Relaxed structures from a DFT study of TaCp(CO)4 adsorbed on Al-terminated Al3Ta(110) precovered with 17.2 Al per nm²

They can include metastable forms and reference structures, such as a clean host or a free molecule. Learned potentials proposed many of the starting structures, and made any amorphous part.

A slab (Al120C9H5O4Ta25), relaxed in rev-vdW-DF2 with the first 64 atoms held:
163
Lattice="13.8361 0 0 -3.2695 13.4442 0 0 0 30" pbc="T T F"
Al 2.39 0.84 6
Al 9.308 0.84 6
Al 0.252 2.521 6
Al 7.17 2.521 6
Al 5.032 4.201 6
Al 11.95 4.201 6
Al 2.893 5.882 6
Al 9.811 5.882 6
Al 0.755 7.562 6
Al 7.673 7.562 6
Al -1.383 9.243 6
Al 5.535 9.243 6
Al 3.397 10.923 6
Al 10.315 10.923 6
Al 1.259 12.604 6
Al 8.177 12.604 6
Al 0 0 7.36
Ta 6.918 0 7.36
Al 4.78 1.681 7.36
Ta 11.698 1.681 7.36
Ta 2.642 3.361 7.36
Al 9.56 3.361 7.36
Al 0.503 5.042 7.36
Ta 7.421 5.042 7.36
Ta -1.635 6.722 7.36
Al 5.283 6.722 7.36
Ta 3.145 8.403 7.36
Al 10.063 8.403 7.36
Al 1.007 10.083 7.36
Ta 7.925 10.083 7.36
Ta -1.131 11.764 7.36
Al 5.787 11.764 7.36
Al 2.39 0.84 8.72
Al 9.308 0.84 8.72
Al 0.252 2.521 8.72
Al 7.17 2.521 8.72
Al 5.032 4.201 8.72
Al 11.95 4.201 8.72
Al 2.893 5.882 8.72
Al 9.811 5.882 8.72
Al 0.755 7.562 8.72
Al 7.673 7.562 8.72
Al -1.383 9.243 8.72
Al 5.535 9.243 8.72
Al 3.397 10.923 8.72
Al 10.315 10.923 8.72
Al 1.259 12.604 8.72
Al 8.177 12.604 8.72
Ta 0 0 10.079
Al 6.918 0 10.079
Ta 4.78 1.681 10.079
Al 11.698 1.681 10.079
Al 2.642 3.361 10.079
Ta 9.56 3.361 10.079
Ta 0.503 5.042 10.079
Al 7.421 5.042 10.079
Al -1.635 6.722 10.079
Ta 5.283 6.722 10.079
Al 3.145 8.403 10.079
Ta 10.063 8.403 10.079
Ta 1.007 10.083 10.079
Al 7.925 10.083 10.079
Al -1.131 11.764 10.079
Ta 5.787 11.764 10.079
Al 2.39 0.842 11.441
Al 0.247 2.52 11.446
Al 7.17 2.521 11.442
Al 5.029 4.203 11.436
Al 11.952 4.197 11.445
Al 2.892 5.885 11.442
Al 9.813 5.884 11.431
Al 0.756 7.564 11.442
Al 7.672 7.564 11.432
Al -1.38 9.244 11.439
Al 5.535 9.246 11.434
Al 3.398 10.926 11.438
Al 10.315 10.928 11.439
Al 1.261 12.604 11.446
Al 9.308 0.836 11.454
Al 8.176 12.604 11.457
Ta 2.635 3.366 12.738
Ta 7.419 5.049 12.716
Ta -1.631 6.719 12.736
Ta 7.924 10.089 12.741
Ta -1.129 11.766 12.738
Ta 11.691 1.673 12.776
Ta 3.148 8.413 12.761
Ta 3.658 13.442 12.765
Al 0.003 0.002 12.936
Al 4.782 1.687 12.947
Al 9.561 3.371 12.905
Al 0.506 5.047 12.938
Al 5.285 6.724 12.941
Al 10.072 8.415 12.92
Al 1.01 10.091 12.946
Al 5.797 11.771 12.969
Al 5.024 4.215 14.148
Al 9.815 5.91 14.14
Al 7.673 7.573 14.133
Al 5.548 9.249 14.136
Al 2.395 0.846 14.161
Al 9.314 0.846 14.196
Al 0.241 2.52 14.176
Al 7.182 2.557 14.165
Al 11.951 4.205 14.173
Al 2.895 5.897 14.167
Al 0.766 7.575 14.167
Al -1.369 9.254 14.159
Al 3.404 10.945 14.15
Al 10.325 10.94 14.16
Al 1.263 12.608 14.175
Al 8.169 12.6 14.207
Al 7.356 5.135 15.519
Al 7.894 10.136 15.549
Al 6.966 0.053 15.601
Al 11.666 1.677 15.64
Al 2.638 3.373 15.565
Al -1.611 6.756 15.564
Al 3.156 8.476 15.619
Al -1.108 11.779 15.56
Al 9.563 3.561 15.751
Al 10.07 8.431 15.835
Al 0.015 0.017 15.893
Al 4.794 1.716 15.908
Al 0.498 5.051 15.894
Al 5.254 6.802 15.95
Al 1.042 10.143 15.969
Al 5.882 11.986 16.282
Al 7.695 7.556 16.932
Al 5.649 9.315 16.943
Al 2.386 0.875 17.001
Al 0.248 2.542 17.005
Al 7.124 2.739 16.966
Al 11.954 4.237 17.006
Al 4.971 4.265 16.98
Al 2.866 5.907 16.986
Al 9.841 5.954 17.01
Al 0.767 7.585 16.991
Al -1.343 9.227 16.988
Al 10.43 10.889 16.983
Al 3.423 11.046 16.986
Al 1.236 12.661 16.989
Al 9.255 1.307 17.083
Al 8.357 12.463 17.145
C 6.563 12.582 18.175
O 9.762 0.491 18.57
H 3.583 8.318 18.946
O 6.835 0.228 19.341
C 7.354 10.114 19.275
C 4.121 12.661 19.263
O 8.444 9.727 19.368
Ta 5.416 10.982 19.378
C 3.956 8.956 19.746
H 2.338 10.482 19.95
H 5.874 7.954 20.306
C 3.298 10.09 20.282
C 5.158 8.755 20.481
C 6.525 12.221 20.616
C 4.107 10.614 21.34
O 7.159 12.892 21.308
C 5.252 9.768 21.471
H 3.852 11.452 21.983
H 6.043 9.87 22.209

A slab (Al120C9H5O4Ta25), relaxed in rev-vdW-DF2 with the first 64 atoms held:
163
Lattice="13.8361 0 0 -3.2695 13.4442 0 0 0 30" pbc="T T F"
Al 2.39 0.84 6
Al 9.308 0.84 6
Al 0.252 2.521 6
Al 7.17 2.521 6
Al 5.032 4.201 6
Al 11.95 4.201 6
Al 2.893 5.882 6
Al 9.811 5.882 6
Al 0.755 7.562 6
Al 7.673 7.562 6
Al -1.383 9.243 6
Al 5.535 9.243 6
Al 3.397 10.923 6
Al 10.315 10.923 6
Al 1.259 12.604 6
Al 8.177 12.604 6
Al 0 0 7.36
Ta 6.918 0 7.36
Al 4.78 1.681 7.36
Ta 11.698 1.681 7.36
Ta 2.642 3.361 7.36
Al 9.56 3.361 7.36
Al 0.503 5.042 7.36
Ta 7.421 5.042 7.36
Ta -1.635 6.722 7.36
Al 5.283 6.722 7.36
Ta 3.145 8.403 7.36
Al 10.063 8.403 7.36
Al 1.007 10.083 7.36
Ta 7.925 10.083 7.36
Ta -1.131 11.764 7.36
Al 5.787 11.764 7.36
Al 2.39 0.84 8.72
Al 9.308 0.84 8.72
Al 0.252 2.521 8.72
Al 7.17 2.521 8.72
Al 5.032 4.201 8.72
Al 11.95 4.201 8.72
Al 2.893 5.882 8.72
Al 9.811 5.882 8.72
Al 0.755 7.562 8.72
Al 7.673 7.562 8.72
Al -1.383 9.243 8.72
Al 5.535 9.243 8.72
Al 3.397 10.923 8.72
Al 10.315 10.923 8.72
Al 1.259 12.604 8.72
Al 8.177 12.604 8.72
Ta 0 0 10.079
Al 6.918 0 10.079
Ta 4.78 1.681 10.079
Al 11.698 1.681 10.079
Al 2.642 3.361 10.079
Ta 9.56 3.361 10.079
Ta 0.503 5.042 10.079
Al 7.421 5.042 10.079
Al -1.635 6.722 10.079
Ta 5.283 6.722 10.079
Al 3.145 8.403 10.079
Ta 10.063 8.403 10.079
Ta 1.007 10.083 10.079
Al 7.925 10.083 10.079
Al -1.131 11.764 10.079
Ta 5.787 11.764 10.079
Al 2.391 0.843 11.447
Al 9.312 0.841 11.44
Al 0.254 2.524 11.449
Al 7.173 2.517 11.441
Al 5.033 4.2 11.425
Al 11.949 4.201 11.441
Al 2.89 5.884 11.439
Al 9.81 5.881 11.44
Al 0.753 7.56 11.446
Al 7.675 7.564 11.441
Al -1.385 9.245 11.437
Al 5.535 9.244 11.444
Al 3.397 10.921 11.442
Al 10.314 10.926 11.437
Al 1.258 12.602 11.438
Al 8.178 12.605 11.44
Ta 11.704 1.682 12.737
Ta 12.194 6.727 12.733
Ta 7.923 10.084 12.738
Ta -1.135 11.769 12.735
Ta 3.652 13.438 12.742
Ta 2.653 3.377 12.778
Ta 7.419 5.034 12.764
Ta 3.146 8.399 12.759
Al 0.004 0.008 12.942
Al 4.781 1.67 12.931
Al 9.567 3.359 12.938
Al 0.492 5.044 12.939
Al 5.29 6.73 12.905
Al 10.064 8.411 12.935
Al 1.002 10.078 12.934
Al 5.794 11.771 12.947
Al 5.037 4.194 14.108
Al 2.891 5.888 14.147
Al 2.389 0.849 14.181
Al 9.32 0.84 14.165
Al 0.263 2.534 14.183
Al 7.182 2.507 14.151
Al 11.951 4.205 14.17
Al 9.818 5.889 14.158
Al 0.738 7.555 14.18
Al 7.685 7.576 14.168
Al -1.396 9.25 14.153
Al 5.54 9.259 14.174
Al 3.398 10.931 14.164
Al 10.31 10.932 14.156
Al 1.251 12.596 14.155
Al 8.183 12.611 14.16
Al 11.721 1.686 15.568
Al 7.484 5.034 15.606
Al 12.166 6.748 15.555
Al 3.127 8.458 15.601
Al 7.916 10.098 15.567
Al -1.159 11.779 15.559
Al 3.672 13.434 15.573
Al 2.67 3.421 15.656
Al 5.318 6.761 15.744
Al 0.013 0.034 15.931
Al 4.771 1.617 15.858
Al 9.609 3.369 15.911
Al 0.469 5.074 15.909
Al 10.032 8.42 15.918
Al 0.97 10.102 15.874
Al 5.784 11.75 15.958
Al 5.178 4.12 16.896
Al 2.395 0.845 17.003
Al 9.356 0.843 16.982
Al 0.259 2.546 17.013
Al 7.239 2.481 16.98
Al 11.958 4.219 17.023
Al 9.825 5.908 16.997
Al 2.741 6.074 17.029
Al 0.629 7.627 17.003
Al 7.662 7.568 16.999
Al 5.526 9.224 17.018
Al -1.435 9.296 16.986
Al 3.378 10.915 17.005
Al 10.294 10.95 16.994
Al 1.234 12.576 16.984
Al 8.189 12.613 16.998
C 4.425 4.833 18.643
O 3.501 5.758 18.649
H 6.633 0.387 18.948
C 7.085 4.522 19.58
O 7.918 5.327 19.602
C 3.227 3.114 19.721
O 2.08 3.313 19.689
Ta 5.332 3.31 19.748
C 6.383 0.971 19.833
H 4.25 0.412 20.187
H 8.312 2.001 20.31
C 5.129 0.973 20.494
C 7.277 1.792 20.575
C 4.88 4.774 21.091
C 5.229 1.833 21.63
C 6.57 2.334 21.676
O 4.616 5.637 21.817
H 4.455 2.004 22.373
H 6.976 2.998 22.434

A slab (Al120C9H5O4Ta25), relaxed in rev-vdW-DF2 with the first 64 atoms held:
163
Lattice="13.8361 0 0 -3.2695 13.4442 0 0 0 30" pbc="T T F"
Al 2.39 0.84 6
Al 9.308 0.84 6
Al 0.252 2.521 6
Al 7.17 2.521 6
Al 5.032 4.201 6
Al 11.95 4.201 6
Al 2.893 5.882 6
Al 9.811 5.882 6
Al 0.755 7.562 6
Al 7.673 7.562 6
Al -1.383 9.243 6
Al 5.535 9.243 6
Al 3.397 10.923 6
Al 10.315 10.923 6
Al 1.259 12.604 6
Al 8.177 12.604 6
Al 0 0 7.36
Ta 6.918 0 7.36
Al 4.78 1.681 7.36
Ta 11.698 1.681 7.36
Ta 2.642 3.361 7.36
Al 9.56 3.361 7.36
Al 0.503 5.042 7.36
Ta 7.421 5.042 7.36
Ta -1.635 6.722 7.36
Al 5.283 6.722 7.36
Ta 3.145 8.403 7.36
Al 10.063 8.403 7.36
Al 1.007 10.083 7.36
Ta 7.925 10.083 7.36
Ta -1.131 11.764 7.36
Al 5.787 11.764 7.36
Al 2.39 0.84 8.72
Al 9.308 0.84 8.72
Al 0.252 2.521 8.72
Al 7.17 2.521 8.72
Al 5.032 4.201 8.72
Al 11.95 4.201 8.72
Al 2.893 5.882 8.72
Al 9.811 5.882 8.72
Al 0.755 7.562 8.72
Al 7.673 7.562 8.72
Al -1.383 9.243 8.72
Al 5.535 9.243 8.72
Al 3.397 10.923 8.72
Al 10.315 10.923 8.72
Al 1.259 12.604 8.72
Al 8.177 12.604 8.72
Ta 0 0 10.079
Al 6.918 0 10.079
Ta 4.78 1.681 10.079
Al 11.698 1.681 10.079
Al 2.642 3.361 10.079
Ta 9.56 3.361 10.079
Ta 0.503 5.042 10.079
Al 7.421 5.042 10.079
Al -1.635 6.722 10.079
Ta 5.283 6.722 10.079
Al 3.145 8.403 10.079
Ta 10.063 8.403 10.079
Ta 1.007 10.083 10.079
Al 7.925 10.083 10.079
Al -1.131 11.764 10.079
Ta 5.787 11.764 10.079
Al 2.39 0.84 11.431
Al 9.308 0.838 11.441
Al 0.252 2.521 11.431
Al 7.168 2.519 11.442
Al 5.029 4.199 11.443
Al 11.949 4.2 11.44
Al 2.891 5.879 11.444
Al 9.809 5.878 11.439
Al 0.754 7.56 11.442
Al 7.669 7.564 11.441
Al -1.386 9.242 11.441
Al 5.537 9.239 11.441
Al 3.394 10.921 11.439
Al 1.257 12.604 11.44
Al 10.316 10.926 11.455
Al 8.178 12.606 11.455
Ta 11.698 1.676 12.738
Ta 7.415 5.04 12.739
Ta 12.198 6.718 12.736
Ta 3.145 8.396 12.739
Ta -1.136 11.763 12.738
Ta 3.645 13.44 12.736
Ta 2.635 3.353 12.764
Ta 7.928 10.088 12.757
Al 4.779 1.674 12.948
Al 9.549 3.348 12.945
Al 0.498 5.04 12.947
Al 5.268 6.702 12.934
Al 10.057 8.391 12.92
Al 0.996 10.07 12.945
Al 5.777 11.755 12.92
Al 10.558 13.434 12.956
Al 2.381 0.82 14.135
Al 0.234 2.507 14.134
Al 9.291 0.81 14.17
Al 7.158 2.506 14.166
Al 5.012 4.18 14.173
Al 11.945 4.195 14.156
Al 2.877 5.858 14.174
Al 9.801 5.861 14.158
Al 0.743 7.548 14.166
Al 7.655 7.541 14.162
Al -1.409 9.22 14.169
Al 5.518 9.22 14.162
Al 3.379 10.909 14.158
Al 10.3 10.92 14.214
Al 1.252 12.598 14.157
Al 8.176 12.589 14.214
Al 11.677 1.654 15.538
Al -1.154 11.739 15.539
Al 2.574 3.277 15.63
Al 7.391 4.999 15.571
Al 12.201 6.668 15.56
Al 3.11 8.363 15.571
Al 7.876 10.023 15.557
Al 3.593 13.432 15.561
Al 10.015 8.301 15.816
Al 5.696 11.694 15.815
Al 9.511 3.304 15.918
Al 5.238 6.666 15.885
Al 0.962 10.023 15.917
Al 4.693 1.613 15.979
Al 0.457 4.944 15.978
Al 10.38 13.21 16.099
Al 2.301 0.66 16.958
Al 9.221 0.777 16.992
Al 0.097 2.395 16.956
Al 7.114 2.485 17
Al 4.996 4.152 16.994
Al 11.886 4.197 16.971
Al 2.853 5.834 16.997
Al 9.762 5.836 16.998
Al 0.733 7.501 17
Al 7.624 7.515 16.996
Al -1.425 9.145 16.992
Al 5.499 9.185 16.996
Al 3.363 10.865 16.998
Al 1.267 12.542 16.973
Al 10.266 10.668 17.165
Al 7.938 12.496 17.164
C 9.949 12.655 18.017
O 9.011 11.469 18.324
H 2.578 3.073 18.989
C 12.383 1.516 19.267
C -1.465 12.382 19.275
Ta 0.47 0.598 19.364
O 11.284 1.874 19.362
O -0.864 11.394 19.367
C 2.072 2.522 19.781
H 0.192 3.698 20.062
H 3.529 0.897 20.245
C 0.818 2.859 20.36
C 2.58 1.385 20.46
C 9.989 12.731 20.578
O 9.409 12.008 21.261
C 1.629 0.989 21.442
C 0.533 1.91 21.383
H -0.331 1.92 22.042
H 1.745 0.177 22.154

A slab (Al120C9H5O4Ta25), relaxed in rev-vdW-DF2 with the first 64 atoms held:
163
Lattice="13.8361 0 0 -3.2695 13.4442 0 0 0 30" pbc="T T F"
Al 2.39 0.84 6
Al 9.308 0.84 6
Al 0.252 2.521 6
Al 7.17 2.521 6
Al 5.032 4.201 6
Al 11.95 4.201 6
Al 2.893 5.882 6
Al 9.811 5.882 6
Al 0.755 7.562 6
Al 7.673 7.562 6
Al -1.383 9.243 6
Al 5.535 9.243 6
Al 3.397 10.923 6
Al 10.315 10.923 6
Al 1.259 12.604 6
Al 8.177 12.604 6
Al 0 0 7.36
Ta 6.918 0 7.36
Al 4.78 1.681 7.36
Ta 11.698 1.681 7.36
Ta 2.642 3.361 7.36
Al 9.56 3.361 7.36
Al 0.503 5.042 7.36
Ta 7.421 5.042 7.36
Ta -1.635 6.722 7.36
Al 5.283 6.722 7.36
Ta 3.145 8.403 7.36
Al 10.063 8.403 7.36
Al 1.007 10.083 7.36
Ta 7.925 10.083 7.36
Ta -1.131 11.764 7.36
Al 5.787 11.764 7.36
Al 2.39 0.84 8.72
Al 9.308 0.84 8.72
Al 0.252 2.521 8.72
Al 7.17 2.521 8.72
Al 5.032 4.201 8.72
Al 11.95 4.201 8.72
Al 2.893 5.882 8.72
Al 9.811 5.882 8.72
Al 0.755 7.562 8.72
Al 7.673 7.562 8.72
Al -1.383 9.243 8.72
Al 5.535 9.243 8.72
Al 3.397 10.923 8.72
Al 10.315 10.923 8.72
Al 1.259 12.604 8.72
Al 8.177 12.604 8.72
Ta 0 0 10.079
Al 6.918 0 10.079
Ta 4.78 1.681 10.079
Al 11.698 1.681 10.079
Al 2.642 3.361 10.079
Ta 9.56 3.361 10.079
Ta 0.503 5.042 10.079
Al 7.421 5.042 10.079
Al -1.635 6.722 10.079
Ta 5.283 6.722 10.079
Al 3.145 8.403 10.079
Ta 10.063 8.403 10.079
Ta 1.007 10.083 10.079
Al 7.925 10.083 10.079
Al -1.131 11.764 10.079
Ta 5.787 11.764 10.079
Al 2.391 0.836 11.445
Al 9.313 0.841 11.447
Al 0.251 2.512 11.442
Al 7.17 2.52 11.44
Al 5.028 4.196 11.441
Al 11.941 4.201 11.438
Al 2.893 5.883 11.438
Al 9.81 5.879 11.439
Al 7.673 7.566 11.437
Al -1.379 9.242 11.446
Al 5.536 9.249 11.437
Al 3.4 10.927 11.433
Al 10.317 10.923 11.445
Al 1.263 12.6 11.441
Al 8.179 12.605 11.447
Al 0.756 7.575 11.45
Ta 6.926 0.003 12.737
Ta 7.415 5.044 12.729
Ta -1.636 6.723 12.745
Ta 3.146 8.413 12.72
Ta 7.925 10.09 12.738
Ta 11.71 1.688 12.782
Ta 2.632 3.354 12.769
Ta -1.118 11.745 12.758
Al 4.78 1.676 12.944
Al 9.544 3.353 12.931
Al 0.502 5.054 12.859
Al 5.283 6.73 12.932
Al 10.059 8.399 12.925
Al 5.793 11.773 12.949
Al 10.567 13.421 12.938
Al 1.02 10.085 12.969
Al 11.939 4.202 14.138
Al 2.915 5.897 14.15
Al 3.412 10.932 14.146
Al 2.403 0.815 14.165
Al 9.321 0.847 14.18
Al 0.251 2.494 14.158
Al 7.173 2.515 14.168
Al 5.041 4.206 14.158
Al 9.781 5.866 14.161
Al 0.774 7.582 14.192
Al 7.655 7.563 14.153
Al -1.376 9.216 14.184
Al 5.54 9.249 14.155
Al 10.318 10.911 14.172
Al 1.272 12.592 14.16
Al 8.181 12.614 14.187
Al 12.137 6.695 15.541
Al 3.154 8.457 15.524
Al 2.737 3.329 15.624
Al 0.562 4.996 15.573
Al 7.393 5.039 15.555
Al 7.901 10.119 15.57
Al -1.028 11.618 15.599
Al 3.648 13.391 15.574
Al 11.791 1.735 15.694
Al 9.964 8.378 15.822
Al 4.842 1.64 15.928
Al 9.545 3.345 15.881
Al 5.255 6.736 15.908
Al -3.171 13.415 15.883
Al 5.801 11.783 15.952
Al 0.9 9.679 16.369
Al 2.861 5.943 16.939
Al 2.486 0.787 16.953
Al 9.298 0.837 16.988
Al 7.169 2.522 17.012
Al 5.034 4.225 16.995
Al 11.897 4.316 16.983
Al 9.725 5.873 16.994
Al 7.63 7.569 16.99
Al 5.536 9.263 16.995
Al 3.374 10.861 16.971
Al 10.286 10.896 16.991
Al 1.27 12.474 16.957
Al 8.222 12.64 16.999
Al 0.422 2.585 17.108
Al -1.57 9.085 17.069
Al 0.391 7.008 17.401
C -0.556 4.513 18.508
O -0.107 5.744 18.657
H -2.761 13.185 19.271
O 10.414 2.366 19.486
C 11.565 2.481 19.493
O 2.52 4.565 19.7
C 1.592 3.878 19.777
Ta -0.188 2.778 19.899
C 0.394 0.39 20.137
H 2.443 1.236 20.422
H 12.083 0.078 20.671
C 1.403 1.188 20.734
C 13.03 0.571 20.881
C -0.873 4.312 21.074
O -1.246 5.179 21.744
C 0.817 1.886 21.847
C 13.285 1.484 21.938
H 1.342 2.535 22.542
H 12.569 1.815 22.685
